Relaxed point defects in Cu2HgSiTe2S2 (C2)

Each is one defect in a periodic cell, named by the atoms that it adds and removes. Nearby atoms may have rearranged, and its site needn't be the most stable one. Unless it was free, the lattice is the bulk crystal's, which may come from another functional.

One interstitial P atom (Cu12Hg6PS12Si6Te12, charge -2, atomic moments summing to 0.7 μB), loosely relaxed in r2SCAN:
49
Lattice="3.6 -8.7241 5.2199 3.6 8.7241 5.2199 -5.1102 0 10.4183" pbc="T T T"
S 0.565 1.102 2.26
Cu 1.328 -2.885 3.502
Cu 0.933 2.966 3.674
Te -0.558 -1.309 4.474
Hg 3.445 -5.793 5.099
Hg 3.588 -0.02 5.246
Te 1.005 -3.977 5.813
Te 1.49 1.709 5.891
Cu -0.189 -0.095 6.749
P 4.085 -4.518 7.08
S -1.972 1.324 7.311
S 4.129 4.276 7.262
S 4.104 -1.387 7.371
Si 2.511 -2.943 7.606
Si 2.324 3.205 7.777
Si 2.331 -8.535 7.852
S 0.631 -1.635 8.234
S 0.537 4.29 8.312
Cu -1.152 -2.919 8.842
Cu -1.206 2.849 8.834
Cu 4.859 0.127 8.881
Te -2.924 -1.2 9.7
Te 3.041 1.715 9.677
Te 2.982 -3.966 9.974
Hg 0.846 -0.006 10.138
Hg 1.047 -5.885 10.421
Hg 1.085 5.669 10.594
Te -1.017 -4.101 11.146
Te 5.101 -1.186 11.124
Te -1.072 1.751 11.233
Cu -2.74 -0.089 12.015
Cu 3.352 2.745 12.016
Cu 3.321 -2.742 12.185
S 1.562 -1.303 12.428
S 1.638 4.16 12.661
Si -0.112 -2.543 12.952
Si -0.188 -8.449 13.055
Si -0.153 3.127 13.184
S -1.964 -1.569 13.546
S 4.138 1.318 13.556
S -1.854 4.245 13.695
Cu 2.423 -0.086 14.157
Te 0.788 -3.983 14.708
Te 0.655 1.593 15.008
Hg -1.475 5.898 15.621
Te 2.546 -1.295 16.471
Cu 0.612 -2.991 17.148
Cu 0.807 2.918 17.211
S 1.59 1.398 18.756

One interstitial P atom (Cu12Hg6PS12Si6Te12, atomic moments summing to 0.7 μB), loosely relaxed in r2SCAN:
49
Lattice="3.6 -8.7241 5.2199 3.6 8.7241 5.2199 -5.1102 0 10.4183" pbc="T T T"
P 0.267 0.953 1.524
S 1.508 1.315 3.115
Cu 1.293 -2.875 3.624
Cu 1.631 3.358 4.026
Te -0.483 -1.167 4.448
Hg 3.531 -0.013 5.262
Hg 3.598 -5.762 5.354
Hg 3.619 5.88 5.388
Te 1.453 -4.078 5.917
Te 1.52 1.779 6.147
Cu -0.268 -0.014 6.786
S 4.098 -1.571 7.314
S -2.05 1.361 7.308
S 4.125 4.275 7.383
Si 2.298 -2.655 7.81
Si 2.316 3.239 7.975
S 0.514 -1.545 8.316
S 0.507 4.333 8.395
Cu -1.213 -2.984 8.815
Cu 4.91 -0.038 8.819
Cu -1.253 2.918 8.803
Te -2.984 -1.285 9.602
Te 3.036 -4.217 9.676
Te 3.188 1.68 9.754
Hg 0.968 -5.982 10.356
Hg 1.071 -0.012 10.407
Hg 1.085 5.881 10.482
Te -1.061 -4.187 11.111
Te 4.899 -1.384 11.056
Te -1.006 1.727 11.079
Cu -2.724 -0.089 11.87
Cu 3.19 -3.052 11.995
Cu 3.363 2.881 12.003
S 1.515 -1.585 12.508
S 1.603 4.244 12.496
Si 5.675 0.091 12.933
Si -0.278 -8.428 13.009
Si -0.25 -2.709 12.999
Si -0.228 3.217 12.993
S -2 -1.597 13.503
S 3.968 1.275 13.498
S -1.844 4.528 13.486
Cu 2.175 -0.042 14.054
Te 0.57 -4.149 14.89
Te 0.482 1.703 14.891
Te 2.542 -1.184 16.332
Cu 0.777 -2.869 17.118
Cu 0.749 2.888 17.198
S 1.535 1.371 18.721

One interstitial B atom (BCu12Hg6S12Si6Te12, charge +3), loosely relaxed in r2SCAN:
49
Lattice="3.6 -8.7241 5.2199 3.6 8.7241 5.2199 -5.1102 0 10.4183" pbc="T T T"
S 0.886 1.656 1.883
Cu 1.299 -2.913 3.608
Cu 1.225 2.82 3.853
Te -0.449 -1.193 4.441
Hg 3.589 -0.016 5.26
Hg 3.801 6.114 5.797
Te 1.455 -4.143 5.917
Te 1.49 1.604 6.02
Cu -0.306 -0.084 6.777
S 4.132 -1.579 7.328
S -2.035 1.313 7.344
S 4.149 4.184 7.377
Si 2.34 -2.688 7.786
Si 2.288 3.167 7.836
S 0.512 -1.615 8.257
S 0.536 4.316 8.329
Cu -1.256 2.942 8.741
Cu 4.801 0.003 8.821
Cu -1.231 -2.914 8.942
Te 3.125 -4.142 9.712
Te -2.948 -1.172 9.76
Te 3.084 1.71 9.751
Hg 1.347 -0.368 10.311
Hg 1.051 5.793 10.43
Hg 1.064 -5.758 10.603
Te -0.766 1.701 11.03
Te 5.024 -1.216 11.113
Te -1.066 -4.122 11.186
Cu 3.31 -2.973 11.987
Cu -2.534 0.078 12.046
Cu 3.336 2.887 12.033
B -2.586 2.351 12.316
S 1.599 -1.514 12.576
S 1.671 4.355 12.576
Si -0.215 -2.617 13.019
Si 0.023 3.11 13.005
Si -0.248 -8.475 13.07
Si 5.422 0.044 13.191
S -2.075 3.91 13.209
S -1.998 -1.525 13.578
S 3.952 1.438 13.665
Cu 2.279 -0.041 14.209
Te 0.639 -4.089 14.847
Te 0.577 1.682 14.987
Hg -1.6 -5.609 15.274
Te 2.565 -1.309 16.45
Cu 0.732 -2.962 17.162
Cu 0.838 2.859 17.267
S 1.522 1.295 18.761

One interstitial B atom (BCu12Hg6S12Si6Te12, charge +1), loosely relaxed in r2SCAN:
49
Lattice="3.6 -8.7241 5.2199 3.6 8.7241 5.2199 -5.1102 0 10.4183" pbc="T T T"
S 0.582 1.266 2.242
Cu 1.28 -2.917 3.632
Cu 1.361 2.878 3.704
Te -0.56 -1.35 4.549
Hg 3.6 -5.987 5.399
Te 1.634 -4.108 5.905
Te 1.58 1.516 5.888
Cu -0.262 -0.083 6.771
S -2.06 1.268 7.318
S 4.095 4.272 7.317
S 4.192 -1.514 7.39
Si 2.376 3.051 7.721
S 0.176 3.875 7.686
Si 2.384 -2.615 7.809
Si 2.328 -8.523 7.902
S 0.559 -1.566 8.318
Cu -1.193 -2.901 8.936
Cu 4.892 0.045 8.947
Cu -1.354 2.619 8.959
B -0.474 4.464 9.296
Te 3.153 -4.137 9.648
Te -2.988 -1.223 9.754
Te 3.119 1.773 9.759
Hg 1.047 0.012 10.327
Hg 1.071 -5.848 10.434
Hg 0.902 5.656 10.418
Te -0.997 -4.149 11.203
Te 5.107 -1.242 11.205
Te -1.023 1.65 11.282
Cu 3.214 -2.852 11.931
Cu -2.789 -0.117 12.072
Cu 3.453 2.962 12.067
S 1.572 -1.43 12.531
S 1.671 4.296 12.646
Si -0.153 -2.615 13.006
Si -0.279 -8.462 13.117
Si -0.131 3.228 13.108
S -1.977 -1.619 13.591
S 4.162 1.359 13.561
S -1.987 4.261 13.568
Cu 2.392 0.013 14.11
Te 0.757 -4.06 14.949
Te 0.651 1.716 14.969
Hg -1.364 -0.072 15.635
Hg -1.505 5.827 15.616
Te 2.521 -1.109 16.473
Cu 0.865 -2.882 17.331
Cu 0.803 2.912 17.284
S 1.575 1.435 18.871

One interstitial B atom (BCu12Hg6S12Si6Te12, charge +2, atomic moments summing to 0.7 μB), loosely relaxed in r2SCAN:
49
Lattice="3.6 -8.7241 5.2199 3.6 8.7241 5.2199 -5.1102 0 10.4183" pbc="T T T"
S 0.465 1.265 2.04
Cu 1.205 2.959 3.407
Cu 1.269 -2.912 3.56
Te -0.495 -1.263 4.46
Hg 3.497 -5.926 5.163
Hg 3.559 0.033 5.191
Te 1.462 1.714 5.843
Hg 3.831 6.187 5.804
Te 1.508 -4.144 5.858
Cu -0.269 -0.017 6.717
S 4.113 -1.566 7.271
S -2.069 1.3 7.281
S 4.143 4.159 7.343
Si 2.322 -2.68 7.739
Si 2.246 -8.495 7.833
Si 2.257 3.162 7.757
S 0.509 -1.581 8.208
S 0.47 4.246 8.292
Cu 4.805 -0.032 8.833
Cu -1.276 2.836 8.776
Cu -1.186 -2.976 8.855
Te 3.116 -4.111 9.669
Te -2.895 -1.206 9.66
Te 3.03 1.689 9.689
Hg 1.269 -0.298 10.297
Hg 1.039 -5.853 10.429
Hg 1.022 5.764 10.403
Te -1.055 -4.152 11.148
Te 5.031 -1.211 11.144
Te -1.263 2.028 11.313
Cu 3.303 -2.933 11.991
Cu -2.764 -0.011 11.952
Cu 3.445 2.831 11.992
B -2.622 3.583 12.347
S 1.533 -1.521 12.517
S 1.734 4.264 12.511
Si -0.27 -8.518 13.01
Si -0.297 -2.59 12.972
Si 0.029 3.201 13.165
S -2.072 -1.511 13.515
S 4.088 1.34 13.572
S -1.729 4.394 13.752
Cu 2.383 -0.106 14.101
Te 0.512 -4.184 14.779
Te 0.675 1.612 14.964
Te 2.507 -1.336 16.386
Cu 0.614 -3.142 17.104
Cu 0.839 2.827 17.218
S 1.521 1.276 18.738

One interstitial O atom (Cu12Hg6OS12Si6Te12, charge -2), loosely relaxed in r2SCAN:
49
Lattice="3.6 -8.7241 5.2199 3.6 8.7241 5.2199 -5.1102 0 10.4183" pbc="T T T"
S 0.522 1.311 2.088
Cu 1.301 -3.043 3.62
Cu 1.269 2.815 3.656
Te -0.417 -1.275 4.471
Te 1.525 1.59 5.932
Te 1.556 -4.169 5.951
Cu -0.274 -0.046 6.795
S 4.119 -1.53 7.317
S -2.046 1.346 7.291
S 4.134 4.191 7.281
Si 2.339 -8.512 7.802
Si 2.349 -2.641 7.807
Si 2.309 3.134 7.769
S 0.573 -1.532 8.325
S 0.556 4.21 8.265
Cu -1.183 -2.84 8.945
Cu 4.9 -0.01 8.855
Cu -1.195 2.792 8.866
Te 3.129 -4.155 9.689
Te -3.06 -1.235 9.676
Te 3.142 1.676 9.699
Hg 1.018 -5.868 10.402
Hg 1.091 -0.063 10.496
Hg 1.196 5.841 10.605
Te 5.129 -1.269 11.137
Te -1.079 1.498 11.126
O -0.491 4.469 11.135
Te -1.055 -4.151 11.161
Cu 3.368 -2.981 11.992
Cu -2.835 -0.124 12.036
Cu 3.449 2.809 12.023
Si -0.258 3.568 12.462
S 1.587 -1.622 12.561
S 1.842 4.223 12.75
Si -0.271 -8.437 13.007
Si -0.24 -2.713 13.056
S 4.145 1.272 13.545
S -2.12 4.223 13.532
S -2.048 -1.637 13.559
Cu 2.245 0.017 14.055
Te 0.539 1.806 14.712
Te 0.689 -4.108 14.931
Hg -1.515 5.686 15.544
Hg -1.405 -5.769 15.561
Hg -1.322 0.043 15.577
Te 2.52 -1.116 16.369
Cu 0.784 2.773 17.089
Cu 0.799 -2.872 17.286
S 1.556 1.399 18.771

One interstitial O atom (Cu12Hg6OS12Si6Te12), loosely relaxed in r2SCAN:
49
Lattice="3.6 -8.7241 5.2199 3.6 8.7241 5.2199 -5.1102 0 10.4183" pbc="T T T"
S 0.519 1.383 2.13
Cu 1.322 -2.985 3.641
Cu 1.358 2.938 3.639
Te -0.449 -1.272 4.441
Hg 3.593 5.819 5.315
Te 1.577 -4.153 5.933
Te 1.519 1.705 5.919
Cu -0.252 -0.013 6.685
S -2.09 1.349 7.055
S 4.177 -1.5 7.292
S 4.144 4.221 7.329
Si 2.329 -8.451 7.827
Si 2.39 -2.607 7.77
Si 2.311 3.157 7.826
S 0.622 -1.48 8.231
S 0.493 4.22 8.329
Cu -1.342 2.81 8.607
Cu 4.853 0.039 8.869
Cu -1.124 -2.727 8.956
Te -3.017 -1.126 9.644
Te 3.184 -4.081 9.674
Te 3.098 1.734 9.756
Hg 0.999 -5.701 10.26
Hg 1.022 -0.035 10.413
Hg 1.067 5.724 10.467
Te -1.344 1.327 10.775
Te -1.067 -4.072 11.164
Te 5.108 -1.202 11.152
O -0.257 2.88 11.523
Cu 3.373 -2.949 12.029
Cu 3.377 2.972 12.062
Cu -2.908 -0.105 12.186
S 1.598 -1.561 12.523
S 1.763 4.486 12.691
Si -0.25 -8.432 12.912
Si -0.087 3.43 13.029
Si -0.181 -2.66 13.061
S 4.118 1.351 13.509
S -1.996 -1.607 13.609
S -1.966 4.354 13.592
Cu 2.354 -0.017 14.045
Te 0.592 1.733 14.788
Te 0.668 -4.163 14.924
Hg -1.453 -5.855 15.568
Hg -1.477 0.054 15.623
Te 2.543 -1.254 16.313
Cu 0.798 2.85 17.129
Cu 0.81 -2.921 17.246
S 1.554 1.363 18.694

One interstitial O atom (Cu12Hg6OS12Si6Te12, charge +2), loosely relaxed in r2SCAN:
49
Lattice="3.6 -8.7241 5.2199 3.6 8.7241 5.2199 -5.1102 0 10.4183" pbc="T T T"
S 0.528 1.278 2.037
Cu 1.239 -2.814 3.375
Cu 1.388 2.726 3.588
Te -0.442 -1.288 4.527
Te 1.466 1.714 5.95
Te 1.58 -4.237 6.216
Cu -0.263 -0.008 6.781
S 4.163 -1.418 7.276
S -2.031 1.319 7.336
S 4.159 4.213 7.307
Si 2.328 -8.522 7.821
O 2.295 -5.284 7.835
Si 2.33 -2.352 7.818
Si 2.326 3.185 7.817
S 0.492 4.214 8.328
S 0.494 -1.425 8.372
Cu -1.211 -2.937 8.801
Cu 4.917 0.002 8.867
Cu -1.277 2.837 8.873
Te 3.064 -4.231 9.428
Te -2.982 -1.255 9.685
Te 3.189 1.722 9.689
Hg 1.011 5.781 10.439
Hg 1.038 0.131 10.47
Hg 0.977 -5.842 10.599
Te -1.09 -4.104 11.14
Te 5.099 -1.285 11.117
Te -1.113 1.675 11.189
Cu -2.824 -0.108 12.036
Cu 3.261 2.71 12.064
Cu 3.408 -2.806 12.269
S 1.548 -1.561 12.463
S 1.582 4.239 12.506
Si -0.23 -8.509 13.028
Si -0.23 -2.66 13.027
Si -0.225 3.169 13.031
S -2.013 -1.567 13.598
S 4.129 1.27 13.621
S -2.035 4.237 13.553
Cu 2.365 -0.107 14.023
Te 0.644 -4.093 14.92
Te 0.65 1.675 14.873
Hg -1.434 -5.84 15.477
Hg -1.495 0.127 15.578
Hg -1.467 5.784 15.613
Te 2.526 -1.257 16.372
Cu 0.819 2.833 17.186
Cu 0.753 -2.936 17.266
S 1.578 1.324 18.728

One interstitial O atom (Cu12Hg6OS12Si6Te12, charge -1, atomic moments summing to 0.7 μB), loosely relaxed in r2SCAN:
49
Lattice="3.6 -8.7241 5.2199 3.6 8.7241 5.2199 -5.1102 0 10.4183" pbc="T T T"
S 0.542 1.347 2.058
Cu 1.309 -3.053 3.6
Cu 1.33 2.822 3.638
Te -0.332 -1.203 4.443
Te 1.463 -4.163 5.949
Te 1.532 1.583 5.911
Cu -0.275 -0.036 6.806
S -2.055 1.357 7.281
S 4.13 4.192 7.258
S 4.099 -1.602 7.398
Si 2.306 3.128 7.746
Si 2.368 -8.485 7.758
Si 2.3 -2.685 7.839
S 0.527 4.197 8.207
S 0.529 -1.555 8.329
Cu -1.252 -2.856 8.853
Cu 4.895 -0.031 8.901
Cu -1.24 2.809 8.859
Te 3.126 -4.215 9.681
Te -3.038 -1.216 9.674
Te 3.136 1.682 9.678
Hg 1.181 6.013 10.244
Hg 0.99 -5.84 10.411
Hg 1.072 -0.029 10.436
Te 5.151 -1.299 11.144
O -0.294 4.738 11.105
Te -1.069 -4.14 11.165
Te -1.036 1.595 11.163
Cu 3.343 -2.978 11.947
Cu -2.804 -0.079 12.041
Cu 3.371 2.806 11.973
Si -0.192 3.726 12.314
S 1.569 -1.616 12.516
Si -0.274 -8.407 13.034
Si -0.254 -2.695 13.052
S 1.765 3.918 13.088
S 4.174 1.278 13.522
S -1.997 4.186 13.527
S -2.053 -1.614 13.555
Cu 2.375 -0.077 14.031
Te 0.645 -4.108 14.928
Te 0.625 1.542 14.934
Hg -1.48 5.729 15.538
Hg -1.485 -5.724 15.595
Hg -1.391 -0.061 15.729
Te 2.422 -1.099 16.409
Cu 0.809 2.762 17.151
Cu 0.748 -2.966 17.307
S 1.552 1.395 18.846

One interstitial O atom (Cu12Hg6OS12Si6Te12, charge +1, atomic moments summing to 0.8 μB), loosely relaxed in r2SCAN:
49
Lattice="3.6 -8.7241 5.2199 3.6 8.7241 5.2199 -5.1102 0 10.4183" pbc="T T T"
S 0.736 1.552 2.259
Cu 1.333 -2.918 3.59
Cu 1.451 3.068 3.737
Te -0.434 -1.185 4.379
Hg 3.574 5.764 5.22
Hg 3.638 -5.913 5.279
Te 1.512 -4.162 5.868
Te 1.505 1.739 5.961
Cu -0.231 -0.063 6.712
S 4.085 -1.6 7.094
S -1.998 1.295 7.328
S 4.177 4.241 7.318
Si 2.312 -2.646 7.734
Si 2.485 -8.231 7.825
Si 2.394 3.144 7.853
S 0.53 -1.549 8.278
S 0.589 4.199 8.431
Cu 4.85 -0.113 8.62
Cu -1.267 -2.898 8.833
Cu -1.233 2.864 8.828
Te 3.155 -4.068 9.67
Te -3.046 -1.225 9.731
Te 3.239 1.637 9.716
Hg 1.097 -0.034 10.372
Hg 1.103 5.886 10.45
Hg 1.036 -5.822 10.555
Te 4.808 -1.61 10.79
Te -1.049 -4.113 11.137
Te -0.989 1.651 11.116
O 5.923 -0.087 11.551
Cu -2.778 0.018 12.029
Cu 3.396 2.866 12.024
Cu 3.248 -3.06 12.219
S 1.645 4.283 12.491
S 1.588 -1.539 12.553
Si -0.235 -8.487 13.045
Si -0.215 -2.641 13.028
Si -0.152 3.185 12.977
S -2.01 -1.546 13.518
S -1.909 4.321 13.458
S 4.223 1.446 13.612
Cu 2.436 0.023 14.037
Te 0.591 -4.172 14.874
Te 0.652 1.715 14.881
Hg -1.529 0.108 15.517
Te 2.56 -1.211 16.338
Cu 0.81 -2.955 17.132
Cu 0.834 2.849 17.241
S 1.56 1.312 18.776

One interstitial Ag atom (AgCu12Hg6S12Si6Te12, charge +1), loosely relaxed in r2SCAN:
49
Lattice="3.6 -8.7241 5.2199 3.6 8.7241 5.2199 -5.1102 0 10.4183" pbc="T T T"
S 0.608 1.263 2.214
Cu 1.417 -3.037 3.671
Cu 1.365 2.867 3.791
Te -0.399 -1.299 4.512
Te 1.513 1.645 6.017
Te 1.386 -4.105 6.078
Ag 3.961 -5.047 6.738
Cu -0.269 -0.071 6.791
S 4.13 -1.559 7.319
S -2.037 1.33 7.29
S 4.108 4.283 7.282
Si 2.342 3.171 7.847
Si 2.393 -8.486 7.891
Si 2.314 -2.571 7.896
S 0.532 4.236 8.349
S 0.531 -1.484 8.414
Cu -1.217 2.817 8.836
Cu -1.229 -2.911 8.856
Cu 4.841 -0.106 8.908
Te -2.969 -1.208 9.709
Te 3.224 1.717 9.731
Te 3.167 -4.091 9.773
Hg 1.086 -5.832 10.426
Hg 1.106 5.76 10.437
Hg 1.081 0.098 10.453
Te -0.991 -4.096 11.154
Te 5.12 -1.214 11.224
Te -1.063 1.703 11.181
Cu -2.738 -0.072 12.025
Cu 3.375 -2.909 12.087
Cu 3.313 2.761 12.106
S 1.627 -1.475 12.519
S 1.614 4.246 12.566
Si -0.201 -8.523 13.006
Si -0.148 -2.562 13.018
Si -0.196 3.18 13.055
S -1.978 -1.564 13.581
S 4.179 1.303 13.632
S -1.98 4.265 13.613
Cu 2.382 -0.05 14.146
Hg -1.888 -5.254 14.464
Te 0.669 -4.112 14.864
Te 0.634 1.688 14.92
Hg -1.475 0.031 15.646
Hg -1.494 5.894 15.637
Te 2.578 -1.325 16.384
Cu 0.753 -3.015 17.239
Cu 0.823 2.928 17.184
S 1.501 1.171 18.609

One interstitial Ag atom (AgCu12Hg6S12Si6Te12, charge -1), loosely relaxed in r2SCAN:
49
Lattice="3.6 -8.7241 5.2199 3.6 8.7241 5.2199 -5.1102 0 10.4183" pbc="T T T"
S 0.376 1.542 2.041
Cu 1.174 -2.876 3.587
Cu 1.37 2.874 3.686
Te -0.473 -1.113 4.457
Hg 3.59 5.882 5.216
Te 1.534 -3.974 5.908
Te 1.568 1.583 5.991
Cu -0.253 -0.074 6.826
S -2.012 1.336 7.249
S 4.083 4.286 7.29
S 4.205 -1.6 7.683
Si 2.304 3.18 7.748
Si 2.256 -8.359 7.818
Si 2.361 -2.64 7.936
S 0.523 4.298 8.271
S 0.543 -1.547 8.384
Cu -1.194 2.855 8.749
Cu -1.259 -2.889 8.948
Cu 4.92 0.141 8.981
Te -3.071 -1.12 9.595
Te 3.104 1.788 9.721
Te 3.125 -4.21 9.752
Hg 1.088 5.827 10.334
Hg 0.934 -5.782 10.452
Hg 1.086 -0.008 10.474
Te -0.986 1.786 11.092
Te -1.01 -4.071 11.21
Te 5.071 -1.178 11.207
Cu -2.964 0.289 11.781
Cu 3.272 -2.9 11.978
Cu 3.375 3.043 11.971
S 1.606 4.43 12.501
S 1.523 -1.507 12.552
Si -0.252 -8.414 12.927
S -2.409 -1.644 12.888
Si -0.16 3.3 13.002
Si -0.382 -2.417 13.215
S 4.069 1.464 13.494
S -2.001 4.32 13.529
Cu 2.307 0.09 13.998
Ag -2.023 0.759 14.224
Te 0.638 -4.241 14.839
Te 0.562 1.821 14.848
Hg -1.585 -5.737 15.492
Hg -0.663 -1.265 15.522
Te 2.578 -1.183 16.268
Cu 0.841 -2.978 17.143
Cu 0.78 2.976 17.146
S 1.547 1.408 18.649

One interstitial Ag atom (AgCu12Hg6S12Si6Te12, atomic moments summing to 0.7 μB), loosely relaxed in r2SCAN:
49
Lattice="3.6 -8.7241 5.2199 3.6 8.7241 5.2199 -5.1102 0 10.4183" pbc="T T T"
S 0.597 1.285 2.218
Cu 1.37 -3.063 3.68
Cu 1.311 2.89 3.756
Te -0.398 -1.302 4.528
Te 1.512 1.634 6.005
Te 1.427 -4.066 6.184
Ag 4.023 -5.089 6.533
Cu -0.259 -0.077 6.82
S 4.063 4.298 7.235
S -2.03 1.307 7.3
S 4.112 -1.554 7.376
Si 2.34 3.165 7.826
Si 2.392 -8.477 7.915
Si 2.281 -2.552 7.966
S 0.531 4.212 8.346
S 0.528 -1.429 8.485
Cu -1.219 2.793 8.839
Cu -1.227 -2.892 8.852
Cu 4.883 -0.09 8.931
Te -2.968 -1.207 9.725
Te 3.261 1.756 9.732
Te 3.169 -4.084 9.808
Hg 1.111 5.729 10.415
Hg 1.102 -5.838 10.457
Hg 1.135 0.161 10.496
Te -0.979 -4.099 11.131
Te 5.113 -1.198 11.245
Te -1.061 1.706 11.195
Cu 3.389 -2.916 12.096
Cu -2.745 -0.062 12.061
Cu 3.355 2.813 12.125
S 1.628 -1.487 12.521
S 1.607 4.245 12.585
Si -0.201 -8.565 12.987
Si -0.146 -2.588 13.031
Si -0.205 3.179 13.065
S -1.986 -1.581 13.581
S 4.173 1.313 13.64
S -1.997 4.259 13.619
Cu 2.404 -0.078 14.154
Hg -1.987 -5.137 14.28
Te 0.728 -4.097 14.875
Te 0.62 1.647 14.902
Hg -1.513 5.912 15.614
Hg -1.481 -0.022 15.672
Te 2.607 -1.382 16.375
Cu 0.779 2.919 17.102
Cu 0.719 -3.016 17.265
S 1.531 1.104 18.536

One interstitial Ni atom (Cu12Hg6NiS12Si6Te12, charge +2, atomic moments summing to 1.8 μB), loosely relaxed in r2SCAN:
49
Lattice="3.6 -8.7241 5.2199 3.6 8.7241 5.2199 -5.1102 0 10.4183" pbc="T T T"
S 0.453 1.255 2.127
Cu 1.311 -2.939 3.649
Cu 1.282 2.848 3.578
Te -0.457 -1.28 4.55
Ni 3.595 -8.005 5.221
Te 1.503 1.652 5.92
Te 1.392 -4.086 6.01
Cu -0.231 -0.052 6.829
S 4.109 -1.56 7.323
S -2.001 1.342 7.28
S 4.153 4.239 7.355
Si 2.341 3.134 7.802
Si 2.258 -8.536 7.942
Si 2.294 -2.61 7.866
S 0.557 4.244 8.305
S 0.484 -1.541 8.399
Cu -1.22 2.85 8.809
Cu -1.236 -3.002 8.891
Cu 4.895 -0.038 8.855
Te 3.154 -4.154 9.679
Te -3.086 -1.233 9.719
Te 3.166 1.687 9.716
Hg 1.05 -5.81 10.422
Hg 1.041 0.064 10.423
Hg 1.053 5.732 10.428
Te -1.075 1.686 11.149
Te -1.056 -4.164 11.191
Te 5.193 -1.24 11.153
Cu 3.324 -2.997 11.982
Cu -2.806 -0.038 12.018
Cu 3.311 2.839 12.062
S 1.605 -1.53 12.461
S 1.54 4.244 12.558
Si -0.159 -8.538 12.923
Si -0.197 -2.607 12.994
Si -0.246 3.135 13.058
S -2.017 -1.566 13.539
S -2.061 4.235 13.512
S 4.091 1.33 13.589
Cu 2.313 -0.055 14.047
Te 0.702 -4.076 14.855
Te 0.589 1.66 14.945
Hg -1.508 -5.388 15.625
Hg -1.508 -0.016 15.633
Hg -1.5 5.608 15.639
Te 2.555 -1.287 16.319
Cu 0.779 -2.939 17.225
Cu 0.809 2.848 17.294
S 1.639 1.25 18.735

One interstitial Ni atom (Cu12Hg6NiS12Si6Te12, charge +4), relaxed in r2SCAN:
49
Lattice="3.6 -8.7241 5.2199 3.6 8.7241 5.2199 -5.1102 0 10.4183" pbc="T T T"
S 0.658 1.321 2.234
Cu 1.27 -2.951 3.609
Cu 1.296 2.874 3.816
Te -0.455 -1.22 4.451
Hg 3.643 5.95 5.5
Te 1.447 -4.165 5.916
Te 1.45 1.637 6.009
Cu -0.347 -0.089 6.774
S 4.092 -1.546 7.258
S -2.081 1.326 7.293
S 4.123 4.194 7.334
Si 2.324 -8.419 7.809
Si 2.32 -2.672 7.779
Si 2.286 3.172 7.839
S 0.485 -1.619 8.268
S 0.516 4.299 8.328
Cu 4.817 -0.048 8.829
Cu -1.197 2.831 8.769
Cu -1.265 -2.991 8.864
Te 3.171 -4.075 9.73
Te -2.999 -1.252 9.7
Te 3.047 1.657 9.732
Hg 1.092 -0.198 10.34
Hg 1.072 -5.753 10.432
Hg 1.03 5.867 10.431
Te -1.038 1.695 11.122
Te -1.085 -4.161 11.163
Te 5.048 -1.169 11.157
Ni -3.213 3.065 11.899
Cu -2.754 -0.079 12.001
Cu 3.323 2.836 12.028
Cu 3.29 -2.891 12.053
S 1.603 4.295 12.491
S 1.521 -1.543 12.559
Si -0.274 -8.492 13.043
Si -0.282 -2.657 13.039
Si -0.157 3.17 12.992
S -2.036 4.201 13.461
S -2.055 -1.577 13.58
S 4.149 1.4 13.584
Cu 2.379 0 14.017
Te 0.693 -4.134 14.914
Te 0.602 1.686 14.88
Hg -1.632 -5.773 15.434
Hg -1.523 0.06 15.607
Te 2.489 -1.231 16.347
Cu 0.74 -2.968 17.236
Cu 0.796 2.822 17.204
S 1.491 1.311 18.749

One interstitial Ni atom (Cu12Hg6NiS12Si6Te12, charge +1, atomic moments summing to 0.9 μB), loosely relaxed in r2SCAN:
49
Lattice="3.6 -8.7241 5.2199 3.6 8.7241 5.2199 -5.1102 0 10.4183" pbc="T T T"
S 0.465 1.272 1.991
Cu 1.255 2.789 3.542
Cu 1.293 -2.896 3.678
Te -0.473 -1.223 4.521
Hg 3.536 5.629 5.223
Hg 3.607 -0.012 5.261
Te 1.486 1.669 5.935
Te 1.411 -4.099 5.991
Cu -0.237 -0.04 6.832
S 4.11 -1.558 7.351
S -2.003 1.343 7.35
S 4.091 4.281 7.398
Si 2.286 -8.533 7.835
Si 2.305 3.147 7.839
Si 2.316 -2.645 7.863
S 0.522 4.254 8.341
S 0.509 -1.565 8.371
Cu -1.163 -3.072 8.843
Cu 4.921 -0.039 8.913
Cu -1.245 2.873 8.853
Te 3.142 -4.193 9.696
Te 3.137 1.669 9.726
Te -3.024 -1.387 9.755
Hg 1.017 5.806 10.423
Hg 1.081 -5.872 10.457
Hg 1.04 0.006 10.453
Te -1.079 1.666 11.148
Te -1.015 -4.142 11.189
Te 5.089 -1.293 11.158
Cu 3.316 -2.984 12.001
Cu -2.826 -0.08 11.96
Cu 3.319 2.833 12.051
S 1.594 -1.529 12.536
S 1.536 4.23 12.527
Si -0.213 -2.593 13.04
Si -0.253 3.13 13.048
Si -0.21 -8.43 13.114
S -2.076 4.205 13.51
S -2.027 -1.539 13.572
S 4.119 1.324 13.565
Cu 2.349 -0.051 14.118
Te 0.674 -4.061 14.905
Te 0.595 1.675 14.948
Ni -1.037 -8.055 15.25
Hg -1.549 -5.501 15.547
Te 2.571 -1.229 16.446
Cu 0.789 -2.921 17.247
Cu 0.743 2.986 17.201
S 1.492 1.347 18.664
